Relaxed structures: amorphous Hf52Mg19La15Sr14 oxide

A learned potential made each cell by melting and quenching, and DFT then relaxed it at 0 K.

A cell of the glass, with its volume free (Hf20La6Mg7O61Sr5), relaxed in r2SCAN+rVV10:
99
Lattice="11.0585 0 0 0 11.0585 0 0 0 11.0585" pbc="T T T"
Sr 2.864 7.275 0.132
O 5.306 6.946 0.239
La 3.235 2.556 0.552
Mg 4.973 10.683 0.614
O 9.045 2.775 0.657
O 1.12 0.414 0.928
Hf 7.034 2.319 1.004
O 2.647 4.976 0.989
Hf 10.778 1.826 1.147
O 0.962 8.527 1.068
O 7.513 0.389 1.21
O 5.259 3.615 1.473
O 7.09 5.434 1.462
O 9.315 9.62 1.477
Hf 6.893 7.585 1.563
Mg 10.406 7.998 2.096
O 0.884 3.073 2.225
O 4.329 0.016 2.362
O 8.576 7.243 2.645
Hf 1.8 4.958 2.717
O 0.08 6.064 2.668
O 9.9 1.072 2.812
O 7.398 3.161 2.794
Sr 2.142 9.868 2.762
La 9.111 4.956 2.881
O 6.747 9.257 2.864
Hf 8.411 10.69 2.952
O 5.558 6.764 3.085
Hf 5.85 4.623 3.218
O 2.303 6.921 3.234
O 3.75 4.759 3.74
O 0.159 8.61 3.832
Hf 5.306 10.565 4.054
O 7.059 0.651 4.151
O 3.941 8.959 4.332
O 7.35 5.38 4.431
Hf 3.976 6.975 4.38
Mg 7.541 2.458 4.577
Sr 0.157 2.096 4.71
Hf 0.683 6.918 4.702
O 8.921 9.717 4.665
O 1.139 10.967 4.711
O 0.891 4.603 4.838
O 5.8 3.378 4.882
La 7.518 7.746 4.866
O 4.162 0.773 5.119
O 9.837 6.327 5.183
O 9.205 3.348 5.281
La 3.607 2.992 5.503
Hf 10.729 9.896 5.472
O 6.143 9.518 5.665
O 2.479 6.845 5.835
Mg 2.609 11.05 5.945
O 5.26 6.764 6.006
Hf 10.27 4.738 6.358
O 0.308 8.346 6.496
O 1.955 1.735 6.687
La 6.688 4.705 6.719
Mg 4.785 8.633 6.684
O 10.031 0.162 6.82
O 2.92 9.479 7.069
Sr 7.382 10.987 7.093
O 4.574 3.579 7.468
O 0.381 6.082 7.551
Hf 1.873 7.645 7.636
O 8.781 5.033 7.656
O 7.03 2.483 7.778
O 0.133 3.468 7.865
O 7.502 8.435 8.089
O 5.21 0.237 8.277
Mg 4.17 5.113 8.539
Hf 1.388 1.827 8.636
Mg 10.089 0.003 8.734
O 4.493 8.479 8.691
O 1.367 10.867 8.836
O 2.598 6.066 8.886
Sr 9.576 7.279 8.931
Hf 3.494 10.386 8.889
Hf 5.372 2.17 8.973
O 5.983 5.836 9.014
La 8.983 3.06 9.249
Hf 0.898 4.902 9.197
O 3.29 1.46 9.282
O 8.246 0.384 9.439
O 1.405 8.312 9.427
Hf 6.23 7.865 9.471
O 10.729 1.503 9.904
O 4.372 3.874 10.032
O 10.073 9.561 9.951
O 1.612 3.261 10.074
O 10.378 5.27 10.171
O 6.921 3.41 10.304
Hf 0.884 9.851 10.696
O 7.966 7.748 10.813
O 3.22 9.949 10.821
Hf 8.208 10.02 10.845
O 6.228 9.43 10.919
O 5.388 1.432 10.961
Hf 5.78 4.976 10.972

A cell of the glass, with its volume free (Hf20La6Mg7O62Sr6), relaxed in r2SCAN+rVV10:
101
Lattice="11.0835 0 0 0 11.0835 0 0 0 11.0835" pbc="T T T"
Hf 5.654 10.164 0.205
O 10.383 7.188 0.478
Hf 1.416 7.282 0.538
O 3.52 10.513 0.525
La 4.056 1.871 0.563
O 0.96 9.396 0.682
Mg 5.869 7.149 0.754
La 10.351 4.496 1.007
O 9.018 1.569 1.1
O 7.92 4.269 1.279
O 2.89 3.639 1.391
O 5.946 0.585 1.729
O 7.617 7.401 1.733
Hf 7.241 2.295 1.828
O 1.203 5.78 1.821
O 5.569 8.96 1.886
O 1.722 1.059 1.952
O 5.485 3.205 2.104
Hf 9.5 7.587 2.214
Hf 2.137 10.193 2.207
O 4.748 6.37 2.263
O 9.368 9.68 2.29
O 2.409 8.018 2.368
O 11.003 3.201 2.675
Mg 4.241 4.522 2.767
Mg 7.402 9.275 2.775
Hf 1.854 2.916 2.995
Sr 10.156 0.96 3.124
O 9.526 5.791 3.193
Hf 4.339 8.049 3.287
Sr 7.008 5.528 3.365
Mg 5.151 0.303 3.647
O 3.636 10.086 3.627
Hf 1.5 6.406 3.69
O 11.008 7.78 3.726
O 7.903 2.071 3.777
O 2.512 4.643 3.889
O 0.952 10.414 3.936
O 3.373 1.817 3.965
O 8.451 8.167 4.345
O 6.702 10.219 4.311
Mg 10.276 9.476 4.413
O 5.163 4.467 4.617
O 5.649 7.442 4.74
O 0.856 2.175 4.808
Sr 9.816 3.688 4.764
O 3.055 7.184 4.758
Hf 2.014 0.677 5.105
O 9.318 10.99 5.206
O 0.354 5.69 5.264
Hf 9.704 6.856 5.296
O 5.532 1.078 5.41
Mg 4.408 2.741 5.456
O 8.211 5.436 5.514
Hf 7.586 1.007 5.642
Hf 4.285 5.769 5.842
Hf 6.827 8.825 5.774
O 10.593 8.395 6.306
O 8.887 2.321 6.526
O 3.43 4.061 6.561
Sr 2.006 8.679 6.621
O 3.335 1.247 6.711
O 1.077 0.015 6.773
O 5.041 9.261 6.799
O 7.392 10.42 7.014
O 7.979 7.653 7.094
La 1.431 4.767 7.175
O 5.674 5.973 7.254
O 2.891 6.518 7.338
Hf 4.972 0.131 7.39
Hf 7.605 5.594 7.422
O 9.887 5.1 7.485
La 9.973 10.484 7.47
O 6.423 1.568 7.59
O 0.493 2.699 8.008
Hf 9.578 3.128 8.285
Hf 1.95 1.309 8.356
O 7.507 3.821 8.478
O 3.197 10.445 8.463
Sr 4.564 7.578 8.71
O 1.031 8.557 8.885
O 9.133 1.245 9.078
La 10.378 6.978 9.078
Mg 7.641 8.357 9.153
O 9.37 9.145 9.342
Hf 7.114 1.294 9.419
O 7.958 6.351 9.374
O 5.324 0.243 9.526
O 3.035 2.465 9.558
O 0.878 0.242 9.694
Hf 2.155 9.732 10.002
O 9.454 4.085 10.071
O 1.115 5.829 10.136
Sr 3.301 4.81 10.322
O 6.07 8.476 10.3
Hf 7.313 4.578 10.428
O 5.599 5.575 10.603
O 3.057 7.879 10.61
O 7.494 10.779 10.706
O 6.512 2.632 10.753
La 9.837 10.773 11.059

A cell of the glass, with its volume free (Hf20La6Mg8O62Sr5), relaxed in r2SCAN+rVV10:
101
Lattice="11.1019 0 0 0 11.1019 0 0 0 11.1019" pbc="T T T"
O 3.981 2.647 0.016
O 5.067 8.855 0.031
O 5.06 5.491 0.21
O 9.103 0.834 0.303
O 0.314 10.591 0.295
O 10.078 8.208 0.551
O 2.404 4.485 0.836
O 2.789 10.147 0.832
La 6.914 7.917 1.015
Hf 3.411 8.25 1.147
Hf 9.562 10.092 1.132
Hf 7.39 1.982 1.21
O 8.765 3.45 1.239
O 6.376 0.217 1.554
O 0.424 1.684 1.619
Hf 0.655 3.709 1.656
O 10.655 5.409 1.653
O 5.922 3.07 1.959
O 1.769 7.481 2.044
Hf 3.733 3.139 2.057
Mg 5.658 5.334 2.078
Mg 1.578 11.015 2.125
O 7.511 5.935 2.269
O 3.322 1.236 2.492
O 4.698 7.224 2.466
O 8.233 9.425 2.539
Hf 9.04 4.736 2.815
O 10.743 10.543 2.859
O 8.281 1.228 3.039
O 2.009 3.651 3.143
La 10.774 7.886 3.181
Hf 10.184 1.336 3.396
O 10.528 3.338 3.397
O 4.581 4.397 3.459
Hf 6.899 10.749 3.51
O 5.102 9.878 3.57
Sr 2.796 5.979 3.825
O 2.302 10.146 3.962
Mg 6.076 3.201 4.191
O 9.69 6.128 4.237
Hf 3.893 0.362 4.273
O 5.758 1.22 4.309
Mg 5.097 8.067 4.251
O 7.86 4.098 4.394
O 6.906 7.743 4.66
Mg 7.764 6.055 4.824
O 1.091 7.561 4.868
O 10.309 1.385 5.354
Sr 1.094 3.129 5.401
O 3.231 1.875 5.496
O 7.342 10.459 5.543
O 3.749 7.585 5.617
Hf 2.287 8.984 5.688
O 9.764 8.752 5.822
O 5.947 3.489 6.185
O 2.951 4.889 6.218
O 4.014 10.52 6.197
Hf 7.765 8.538 6.281
La 8.58 3.11 6.592
O 8.206 6.557 6.717
La 10.644 6.602 6.67
O 1.447 10.61 6.692
Hf 4.087 3.28 6.772
La 10.291 10.69 7.038
O 10.739 4.201 7.087
Hf 5.921 10.914 7.071
O 6.04 8.892 7.295
O 1.695 7.866 7.393
Hf 3.048 6.475 7.529
Hf 2.771 0.647 7.691
O 7.435 1.141 7.651
O 2.187 2.601 7.73
O 4.702 1.446 7.818
O 8.525 9.513 8.197
Sr 6.53 5.911 8.356
O 7.781 3.857 8.517
Mg 6.256 2.607 8.644
Mg 0.925 3.829 8.582
O 4.779 4.027 8.599
O 4.496 7.019 8.627
O 9.797 1.074 8.931
O 3.386 10.222 8.999
O 2.224 5.272 9.06
O 10.288 6.538 9.085
Mg 4.956 8.855 9.091
O 11.058 9.257 9.068
O 6.054 10.615 9.145
O 1.471 0.703 9.416
Hf 7.96 0.219 9.513
Hf 9.335 8.218 9.652
Hf 1.639 9.745 10.011
O 7.784 6.966 10.163
Hf 3.771 4.488 10.296
Sr 9.037 4.747 10.291
O 6.815 1.757 10.374
Hf 11.006 1.349 10.535
O 0.193 3.38 10.497
O 2.484 7.969 10.493
O 8.177 9.67 10.759
Sr 0.84 6.422 10.923
La 4.676 0.302 11.023

A cell of the glass, with its volume free (Hf20La6Mg7O61Sr5), relaxed in r2SCAN+rVV10:
99
Lattice="11.114 0 0 0 11.114 0 0 0 11.114" pbc="T T T"
Hf 3.782 2.038 0.194
O 3.622 4.17 0.258
O 5.251 6.903 0.594
O 8.178 2.509 0.741
La 10.587 2.202 0.769
O 8.978 5.088 1.089
O 3.099 9 1.208
O 5.266 1.267 1.268
Mg 0.136 6.188 1.311
O 2.178 6.265 1.325
O 10.934 8.311 1.344
Hf 7.22 0.78 1.352
O 6.073 4.168 1.643
Hf 9.233 9.353 1.679
O 7.104 9.854 1.717
O 9.215 0.358 1.925
O 0.682 3.977 1.885
Hf 3.796 7.329 2.018
O 3.285 2.494 2.222
Hf 2.632 4.459 2.162
Hf 7.965 3.864 2.308
O 0.657 0.879 2.828
Mg 5.249 2.687 2.791
O 8.487 7.882 2.928
O 9.651 2.826 3.032
O 4.091 5.501 3.016
La 1.201 9.363 2.988
O 7.082 1.972 3.127
O 10.936 5.99 3.209
Mg 2.474 1.192 3.414
O 5.328 7.884 3.406
Mg 6.928 8.958 3.466
O 10.003 9.909 3.613
O 3.189 10.573 3.752
Hf 10.039 0.845 3.873
Hf 11.079 4.03 3.877
O 7.995 5.209 3.898
O 2.759 7.863 3.859
O 1.976 4.23 4.232
Hf 9.432 6.689 4.304
O 5.086 3.426 4.62
Hf 4.215 9.172 4.578
La 5.784 5.74 4.722
O 6.08 9.911 4.991
O 11.071 8.037 5.05
O 2.691 1.743 5.218
O 10.76 2.416 5.255
O 8.832 0.202 5.523
O 10.322 5.112 5.459
O 0.428 10.875 5.515
Sr 6.56 1.229 5.552
Sr 1.579 6.354 5.563
Hf 3.376 3.556 5.749
O 8.537 7.816 5.825
Hf 9.852 9.516 5.753
O 3.919 5.487 6.267
Hf 1.077 1.53 6.423
O 3.855 8.704 6.471
O 5.962 7.279 6.882
O 7.177 5.023 6.977
Mg 5.956 9.311 6.98
O 1.723 3.467 7.084
O 4.637 2.698 7.173
La 9.448 3.686 7.197
Sr 1.659 9.324 7.183
O 5.665 0.003 7.555
O 2.476 0.588 7.727
Hf 7.847 7.036 7.675
O 10.311 9.368 7.686
O 7.443 2.448 7.929
Hf 4.127 7.029 7.875
O 2.135 6.917 7.999
O 11.029 1.261 8.078
Hf 6.001 3.909 8.136
O 9.469 5.839 8.161
O 7.506 9.014 8.23
Hf 4.345 1.057 8.381
La 8.939 10.924 8.867
O 4.702 5.375 9.032
O 4.525 8.466 9.256
Sr 1.82 4.739 9.384
Hf 1.241 0.578 9.519
O 1.59 9.721 9.534
O 9.546 3.386 9.629
O 4.987 2.532 9.716
O 7.616 6.762 9.741
O 6.975 4.282 9.948
Sr 10.948 8.194 9.907
Mg 7.671 2.44 9.979
O 3.542 0.316 10.177
Hf 9.072 5.267 10.185
O 7.314 0.487 10.419
Mg 3.253 9.431 10.448
O 10.678 0.292 10.527
O 10.978 5.853 10.504
La 6.608 8.728 10.532
O 1.752 2.207 10.634
O 8.894 9.198 10.794
Hf 5.423 5.066 11.05

A cell of the glass, with its volume free (Hf20La6Mg7O62Sr6), relaxed in r2SCAN+rVV10:
101
Lattice="11.1522 0 0 0 11.1522 0 0 0 11.1522" pbc="T T T"
Hf 8.219 1.599 0.111
Mg 8.136 5.34 0.062
Hf 5.633 7.238 0.337
La 0.763 6.347 0.51
O 0.555 3.681 0.736
O 7.667 7.529 0.701
Hf 1.905 2.104 0.75
O 10.441 8.855 0.824
O 5.178 9.262 0.771
Mg 3.133 9.846 0.787
O 7.899 3.475 0.891
O 1.397 11.047 0.941
O 6.695 0.696 0.966
O 9.702 6.027 1.425
O 3.253 3.591 1.452
O 9.549 1.456 1.635
O 2.154 8.372 1.575
O 4.05 0.099 1.972
Sr 5.68 3.857 2.053
O 4.969 6.578 2.082
Hf 0.63 9.569 2.221
Hf 9.09 7.816 2.274
Hf 5.86 10.444 2.282
La 9.792 3.791 2.387
O 1.721 5.797 2.536
O 8.165 9.748 2.636
Mg 3.186 7.086 2.667
O 1.774 1.997 2.811
Hf 8.921 0.586 3.343
Hf 2.206 3.944 3.293
O 10.83 8.108 3.266
O 10.816 11.009 3.338
Mg 2.814 0.529 3.425
O 7.435 4.82 3.522
O 6.864 0.38 3.799
O 5.723 9.037 3.776
O 1.825 10.017 4.02
O 3.871 4.819 4.091
O 8.255 7.521 4.095
O 8.878 2.419 4.167
O 0.246 4.179 4.203
La 5.872 6.57 4.256
O 5.606 2.787 4.452
O 3.277 7.658 4.565
Sr 0.909 6.689 4.724
Hf 7.539 9.361 4.713
O 4.041 0.075 4.865
Hf 7.487 3.637 5.132
O 9.164 10.596 5.183
Hf 0.162 10.533 5.267
O 2.29 3.215 5.353
Hf 5.704 1.072 5.476
Hf 3.42 9.406 5.454
Hf 4.139 3.847 5.937
O 5.946 4.935 5.921
O 6.446 10.432 6.033
O 0.22 1.173 6.112
Hf 0.366 3.394 6.202
O 10.874 8.653 6.188
O 6.917 7.852 6.3
O 7.299 2.003 6.484
O 8.624 4.632 6.46
O 1.891 10.01 6.627
O 0.296 5.439 6.69
O 4.559 2.067 6.918
La 9.203 6.942 6.874
O 4.413 8.854 7.198
O 3.703 5.085 7.469
Sr 9.202 0.621 7.761
Hf 6.413 9.473 7.757
O 10.148 2.999 7.887
O 1.496 3.342 7.925
Mg 1.835 5.531 7.935
La 5.854 6.061 8.005
Hf 0.628 8.811 7.968
O 8.379 9.359 7.978
Mg 6.221 2.035 8.147
Sr 2.166 0.99 8.182
O 2.15 7.525 8.207
O 6.05 0.099 8.549
O 6.308 3.936 8.512
Hf 8.395 3.988 8.451
O 8.073 6.057 8.709
O 0.18 10.472 8.847
O 10.498 7.635 8.916
Hf 3.717 8.361 9.098
O 7.904 2.141 9.334
O 5.863 8.254 9.386
Hf 0.204 3.557 9.584
O 1.458 5.148 9.831
O 3.099 9.976 9.931
O 9.58 4.41 10.065
La 8.864 8.803 10.132
O 0.596 1.725 10.21
Sr 3.893 4.341 10.153
O 3.269 2.01 10.382
O 9.145 11.106 10.45
Sr 4.926 0.372 10.537
O 3.822 6.92 10.465
Mg 11.093 11.122 10.674
O 6.118 5.398 10.915

A cell of the glass, with its volume free (Hf20La6Mg8O62Sr5), relaxed in r2SCAN+rVV10:
101
Lattice="11.2627 0 0 0 11.2627 0 0 0 11.2627" pbc="T T T"
Mg 10.127 4.016 0.041
O 5.796 0.332 0.096
Hf 4.339 2.32 0.465
Hf 7.651 1.321 0.555
Mg 0.912 1.313 0.676
O 8.708 2.997 0.767
O 6.219 3.082 0.772
O 0.36 3.184 0.875
O 0.194 10.637 1.05
O 3.557 4.019 1.147
O 7.614 6.889 1.117
La 1.434 5.36 1.257
O 10.142 5.512 1.268
Hf 1.555 9.213 1.274
Sr 5.191 5.867 1.407
O 3.376 10.161 1.534
Hf 9.694 7.42 1.56
O 2.956 7.514 1.578
O 5.783 9.222 1.702
O 8.798 9.237 2.058
O 0.313 7.877 2.189
Mg 5.596 11.103 2.198
O 4.424 1.407 2.413
O 7.426 0.593 2.453
O 1.656 1.579 2.555
La 8.202 4.301 2.644
Mg 0.163 2.74 2.907
Hf 7.134 8.224 2.918
Hf 3.951 8.593 3.043
Hf 2.89 0.294 3.259
O 1.787 9.807 3.322
O 10.107 1.212 3.393
O 5.393 7.31 3.392
Hf 8.972 10.763 3.401
O 6.033 4.531 3.452
O 1.515 4.57 3.48
O 8.628 6.887 3.564
Sr 3.651 3.427 3.672
O 10.065 3.953 4.011
O 4.538 10.317 4.028
O 7.307 9.726 4.154
Hf 0.765 8.554 4.499
O 10.16 9.376 4.475
O 7.788 2.817 4.725
O 11.145 6.783 4.661
O 2.848 7.824 4.701
Hf 0.366 4.826 5.061
Sr 6.381 0.721 5.186
O 2.802 0.895 5.173
Hf 9.686 2.129 5.251
O 0.508 2.76 5.326
Hf 6.374 4.124 5.395
O 8.793 0.206 5.466
Hf 9.224 7.014 5.535
O 5.002 2.759 5.637
O 4.956 5.63 5.825
O 7.647 5.864 6.056
Hf 3.306 6.618 6.313
O 0.667 9.37 6.293
O 1.917 5.253 6.384
Hf 10.095 10.133 6.534
Hf 1.476 1.455 6.603
O 10.226 5.591 6.645
O 10.888 0.769 6.75
O 8.754 8.55 6.733
La 4.039 9.976 6.717
O 9.262 2.908 7.028
O 5.743 8.252 7.139
Hf 6.153 6.363 7.54
O 2.861 8.135 7.495
O 6.002 11.094 7.523
O 6.565 4.177 7.618
Mg 8.714 4.69 7.585
O 2.551 0.157 7.83
Sr 4.007 3.533 7.766
Mg 7.191 9.456 7.846
O 1.67 2.822 7.943
O 4.259 5.953 8.235
Sr 0.496 4.848 8.485
O 9.724 10.326 8.56
La 9.736 1.62 8.853
O 7.491 6.251 9.038
Mg 5.878 0.853 9.226
O 9.534 4.073 9.445
O 7.548 1.757 9.699
O 4.872 2.528 9.738
La 3.066 7.451 9.71
O 4.032 9.953 9.656
Hf 2.278 11.064 9.747
O 7.095 9.274 9.831
O 0.366 0.513 9.942
La 7.002 3.969 9.977
O 1.557 5.875 10.301
Mg 7.869 7.559 10.438
O 1.401 9.286 10.443
Hf 10.404 10.104 10.529
O 5.116 7.496 10.792
O 9.775 8.179 10.942
Hf 5.498 9.44 10.935
O 2.75 1.153 11.083
O 9.108 0.16 11.151
